Relaxed crystal structures

CaZr2ON2 (I4/mmm), relaxed in r2SCAN:
{"group": "I4/mmm", "cell": {"a": 3.254, "c": 14.181}, "sites": [["Ca", "2a", 0, 0, 0], ["O", "2b", 0, 0, 0.5], ["N", "4e", 0, 0, 0.1693], ["Zr", "4e", 0, 0, 0.328]]}

SrTh2ON2 (I4/mmm), relaxed in r2SCAN:
{"group": "I4/mmm", "cell": {"a": 3.629, "c": 15.654}, "sites": [["Sr", "2a", 0, 0, 0], ["O", "2b", 0, 0, 0.5], ["N", "4e", 0, 0, 0.1668], ["Th", "4e", 0, 0, 0.3314]]}

BaTh5N6 (C2/m), relaxed in r2SCAN:
{"group": "C2/m", "cell": {"a": 6.427, "b": 11.085, "c": 6.416, "beta": 109.44}, "sites": [["Ba", "2b", 0, 0.5, 0], ["Th", "2c", 0, 0, 0.5], ["Th", "4h", 0, 0.6645, 0.5], ["Th", "4g", 0, 0.1667, 0], ["N", "4i", 0.2152, 0, 0.2528], ["N", "8j", 0.2726, 0.3181, 0.2685]]}

MgTi2ON2 (P4/nmm), relaxed in r2SCAN:
{"group": "P4/nmm", "origin": 2, "cell": {"a": 2.977, "c": 12.841}, "sites": [["Mg", "2c", 0.25, 0.25, 0.0821], ["N", "2c", 0.25, 0.25, 0.2496], ["Ti", "2c", 0.25, 0.25, 0.4177], ["N", "2c", 0.25, 0.25, 0.5827], ["Ti", "2c", 0.25, 0.25, 0.7425], ["O", "2c", 0.25, 0.25, 0.9183]]}

MgHf2ON2 (P4/nmm), relaxed in r2SCAN:
{"group": "P4/nmm", "origin": 2, "cell": {"a": 3.151, "c": 13.355}, "sites": [["Mg", "2c", 0.25, 0.25, 0.0767], ["N", "2c", 0.25, 0.25, 0.2359], ["Hf", "2c", 0.25, 0.25, 0.4117], ["N", "2c", 0.25, 0.25, 0.5822], ["Hf", "2c", 0.25, 0.25, 0.7523], ["O", "2c", 0.25, 0.25, 0.924]]}

MgTi2ON2 (I4/mmm), relaxed in r2SCAN:
{"group": "I4/mmm", "cell": {"a": 2.984, "c": 38.258}, "sites": [["Mg", "2a", 0, 0, 0], ["O", "4e", 0, 0, 0.0548], ["Ti", "4e", 0, 0, 0.1139], ["N", "4e", 0, 0, 0.167], ["Ti", "4e", 0, 0, 0.2214], ["N", "4e", 0, 0, 0.2771], ["Ti", "4e", 0, 0, 0.3327], ["N", "4e", 0, 0, 0.3891], ["Mg", "4e", 0, 0, 0.4451], ["O", "2b", 0, 0, 0.5]]}

Mg3HfTi5O3N6 (C2/m), relaxed in r2SCAN:
{"group": "C2/m", "cell": {"a": 38.727, "b": 3.021, "c": 6.033, "beta": 94.47}, "sites": [["Mg", "2a", 0, 0, 0], ["Mg", "2c", 0, 0, 0.5], ["O", "4i", 0.0542, 0, 0.0271], ["O", "4i", 0.0536, 0, 0.5269], ["Hf", "4i", 0.1131, 0, 0.0567], ["Ti", "4i", 0.1154, 0, 0.5577], ["N", "4i", 0.1683, 0, 0.0843], ["N", "4i", 0.1679, 0, 0.5841], ["Ti", "4i", 0.222, 0, 0.1113], ["Ti", "4i", 0.2217, 0, 0.6106], ["N", "4i", 0.2769, 0, 0.1382], ["N", "4i", 0.2768, 0, 0.6386], ["Ti", "4i", 0.3312, 0, 0.1708], ["Ti", "4i", 0.3313, 0, 0.6602], ["N", "4i", 0.3897, 0, 0.2026], ["N", "4i", 0.3897, 0, 0.687], ["Mg", "4i", 0.4459, 0, 0.2297], ["Mg", "4i", 0.4459, 0, 0.7162], ["O", "4i", 0.5, 0, 0.2493]]}

Mg3HfTi5O3N6 (I4mm), relaxed in r2SCAN:
{"group": "I4mm", "cell": {"a": 3.021, "c": 38.577}, "sites": [["Mg", "2a", 0, 0, 0], ["O", "2a", 0, 0, 0.0548], ["Hf", "2a", 0, 0, 0.1158], ["N", "2a", 0, 0, 0.1712], ["Ti", "2a", 0, 0, 0.2251], ["N", "2a", 0, 0, 0.2803], ["Ti", "2a", 0, 0, 0.3353], ["N", "2a", 0, 0, 0.3909], ["Mg", "2a", 0, 0, 0.4459], ["O", "2a", 0, 0, 0.5007], ["Mg", "2a", 0, 0, 0.5541], ["N", "2a", 0, 0, 0.6109], ["Ti", "2a", 0, 0, 0.6728], ["N", "2a", 0, 0, 0.7267], ["Ti", "2a", 0, 0, 0.7816], ["N", "2a", 0, 0, 0.8353], ["Ti", "2a", 0, 0, 0.8877], ["O", "2a", 0, 0, 0.9467]]}
